Relaxed surfaces of Zn2CoO3 (Imm2)

Miller indices refer to the conventional cell with roughly a = 3.2 Å, b = 9.7 Å, c = 4.5 Å. A slab's termination, or an adsorbate's site, needn't be the most stable one. Unless it was free, the lattice is the bulk crystal's, which may come from another functional.

A (010) slab (6 Co, 18 O and 12 Zn atoms), relaxed in r2SCAN with the first 12 atoms held:
36
Lattice="5.5748 0 0 -1.8832 5.2471 0 0 0 26.8827" pbc="T T F"
O 4.641 0.656 11.834
Co -0.936 2.618 11.834
O 0.912 3.28 11.834
Co 0.91 5.242 11.834
Zn -0.001 0.001 13.442
O 1.854 0.657 13.443
Zn 1.845 2.625 13.442
O 3.7 3.281 13.443
Zn 2.787 0.001 15.049
O 4.641 0.657 15.048
Zn -0.942 2.625 15.049
O 0.912 3.281 15.048
O 1.751 0.72 7.022
O 3.597 3.343 7.022
Co 2.044 2.473 7.274
Co -1.685 5.097 7.274
Zn 2.775 0.008 8.582
O 4.624 0.668 8.613
Zn 4.621 2.632 8.582
O 0.895 3.292 8.613
Zn 0.003 0 10.234
O 1.859 0.655 10.223
Zn 1.849 2.623 10.234
O 3.704 3.279 10.223
Co 1.862 2.611 16.64
Co -1.867 5.235 16.64
O 1.859 0.652 16.661
O 3.705 3.276 16.661
O 4.632 0.662 18.258
Zn -0.935 2.618 18.314
O 0.903 3.286 18.258
Zn 0.911 5.241 18.314
Zn 2.025 2.496 19.635
Zn -1.704 5.12 19.635
O 1.832 0.671 19.871
O 3.678 3.295 19.871

A (010) slab (6 Co, 18 O and 12 Zn atoms), relaxed in r2SCAN:
36
Lattice="5.5748 0 0 -1.8832 5.2471 0 0 0 26.8866" pbc="T T F"
O 1.827 0.678 7.01
O 3.673 3.301 7.01
Zn 2.02 2.503 7.242
Zn -1.709 5.126 7.242
Co 2.774 0.009 8.582
O 4.619 0.673 8.612
Co 4.62 2.633 8.582
O 0.89 3.296 8.612
Zn 5.553 0.015 10.242
O 1.835 0.67 10.221
Zn 1.824 2.639 10.242
O 3.681 3.293 10.221
Zn 2.762 0.018 11.829
O 4.618 0.673 11.836
Zn 4.608 2.641 11.829
O 0.889 3.297 11.836
Co 5.559 0.008 13.443
O 1.832 0.67 13.443
Co 1.83 2.632 13.443
O 3.678 3.294 13.443
Zn 2.762 0.018 15.058
O 4.618 0.673 15.05
Zn 4.608 2.641 15.058
O 0.889 3.297 15.05
Zn 5.553 0.015 16.644
Zn 1.824 2.639 16.644
O 1.835 0.67 16.666
O 3.681 3.293 16.666
Co 2.774 0.009 18.305
O 4.619 0.673 18.274
Co 4.62 2.633 18.305
O 0.89 3.296 18.274
Zn 2.02 2.503 19.645
Zn -1.709 5.126 19.645
O 1.827 0.678 19.877
O 3.673 3.301 19.877

A (100) slab (14 Co, 42 O and 28 Zn atoms), relaxed in r2SCAN:
84
Lattice="9.1189 0 0 0 9.6476 0 0 0 23.6448" pbc="T T F"
O 3.503 1.62 7.012
O 8.062 1.62 7.012
O 3.473 4.824 7.009
O 8.033 4.824 7.009
O 3.503 8.028 7.012
O 8.062 8.028 7.012
Zn 4.397 3.233 7.23
Zn 8.957 3.233 7.23
Zn 4.397 6.415 7.23
Zn 8.957 6.415 7.23
Co 4.257 0 7.273
Co 8.816 0 7.273
O 1.124 0 8.606
O 5.684 0 8.606
Zn 2.293 1.574 8.564
Zn 6.852 1.574 8.564
O 1.195 3.209 8.608
O 5.754 3.209 8.608
Co 2.333 4.824 8.598
Co 6.892 4.824 8.598
O 1.195 6.439 8.608
O 5.754 6.439 8.608
Zn 2.293 8.074 8.564
Zn 6.852 8.074 8.564
Co 0.005 0 10.232
Co 4.564 0 10.232
O 3.428 1.621 10.211
O 7.988 1.621 10.211
Zn 0.035 3.205 10.231
Zn 4.594 3.205 10.231
O 3.463 4.824 10.215
O 8.023 4.824 10.215
Zn 0.035 6.443 10.231
Zn 4.594 6.443 10.231
O 3.428 8.027 10.211
O 7.988 8.027 10.211
O 1.153 0 11.821
O 5.713 0 11.821
Zn 2.305 1.605 11.823
Zn 6.864 1.605 11.823
O 1.175 3.221 11.824
O 5.734 3.221 11.824
Co 2.336 4.824 11.822
Co 6.895 4.824 11.822
O 1.175 6.427 11.824
O 5.734 6.427 11.824
Zn 2.305 8.042 11.823
Zn 6.864 8.042 11.823
Co 0.005 0 13.409
Co 4.564 0 13.409
O 3.428 1.621 13.435
O 7.988 1.621 13.435
Zn 0.035 3.205 13.417
Zn 4.594 3.205 13.417
O 3.463 4.824 13.43
O 8.022 4.824 13.43
Zn 0.035 6.442 13.417
Zn 4.594 6.442 13.417
O 3.428 8.027 13.435
O 7.988 8.027 13.435
O 1.127 0 15.034
O 5.686 0 15.034
O 1.194 3.208 15.04
O 5.754 3.208 15.04
Co 2.332 4.824 15.047
Co 6.891 4.824 15.047
O 1.194 6.439 15.04
O 5.754 6.439 15.04
Zn 2.293 1.574 15.082
Zn 6.853 1.574 15.082
Zn 2.293 8.073 15.082
Zn 6.853 8.073 15.082
Co 4.262 0 16.37
Co 8.822 0 16.37
Zn 4.396 3.232 16.418
Zn 8.955 3.232 16.418
Zn 4.396 6.416 16.418
Zn 8.955 6.416 16.418
O 3.503 1.618 16.634
O 8.062 1.618 16.634
O 3.473 4.824 16.636
O 8.033 4.824 16.636
O 3.503 8.03 16.634
O 8.062 8.03 16.634

A (132) slab (14 Co, 42 O and 28 Zn atoms), relaxed in r2SCAN with the first 36 atoms held:
84
Lattice="5.5712 0 0 0.0375 15.7413 0 0 0 23.6816" pbc="T T F"
Zn 0.001 0.013 10.234
O 0.005 1.98 10.234
Co 1.869 2.64 10.228
O 1.87 4.603 10.235
Zn 3.729 5.26 10.235
O 3.734 7.227 10.236
Zn 0.02 7.884 10.234
O 0.024 9.851 10.234
Co 1.888 10.511 10.228
O 1.889 12.474 10.235
Zn 3.748 13.131 10.235
O 3.753 15.098 10.236
Zn 2.787 0.006 11.844
O 2.792 1.974 11.845
Zn 4.649 2.63 11.843
O 4.653 4.597 11.843
Co 0.946 5.257 11.837
O 0.946 7.22 11.843
Zn 2.806 7.877 11.844
O 2.811 9.844 11.845
Zn 4.668 10.501 11.843
O 4.671 12.468 11.843
Co 0.964 13.128 11.837
O 0.965 15.09 11.843
Co 0.003 0.003 13.446
Co 0.022 7.874 13.446
O 0.004 1.966 13.452
Zn 1.863 2.623 13.453
O 1.869 4.591 13.454
Zn 3.725 5.247 13.452
O 3.729 7.214 13.452
O 0.023 9.837 13.452
Zn 1.882 10.494 13.453
O 1.887 12.461 13.454
Zn 3.744 13.117 13.452
O 3.748 15.085 13.452
O 0.037 1.964 7.001
O 1.936 4.552 7.031
O 3.763 7.197 7.029
O 0.056 9.834 7.001
O 1.955 12.423 7.031
O 3.781 15.068 7.029
Zn 5.405 0.141 7.225
Zn 1.709 2.72 7.23
Zn 5.424 8.012 7.225
Zn 1.728 10.591 7.23
Co 3.49 5.435 7.289
Co 3.509 13.305 7.289
O 2.822 1.954 8.621
Zn 4.662 2.653 8.574
O 4.675 4.612 8.617
Zn 0.956 5.264 8.581
O 0.948 7.225 8.609
Co 2.817 7.864 8.599
O 2.841 9.824 8.621
Zn 4.681 10.524 8.574
O 4.694 12.483 8.617
Zn 0.975 13.135 8.581
O 0.967 15.095 8.609
Co 2.836 15.734 8.599
O 2.801 1.937 15.077
Co 4.663 2.611 15.089
O 4.679 4.573 15.063
Zn 0.953 5.241 15.111
O 0.951 7.199 15.07
Zn 2.8 7.837 15.099
O 2.82 9.808 15.077
Co 4.682 10.482 15.089
O 4.697 12.444 15.063
Zn 0.972 13.112 15.111
O 0.969 15.069 15.07
Zn 2.818 15.708 15.099
Co 3.475 5.321 16.382
Co 3.494 13.191 16.382
Zn 5.387 0.095 16.461
Zn 1.673 2.687 16.466
Zn 5.406 7.966 16.461
Zn 1.692 10.558 16.466
O 3.779 7.101 16.627
O 3.798 14.971 16.627
O 5.574 1.92 16.681
O 1.886 4.52 16.691
O 5.593 9.791 16.681
O 1.905 12.39 16.691
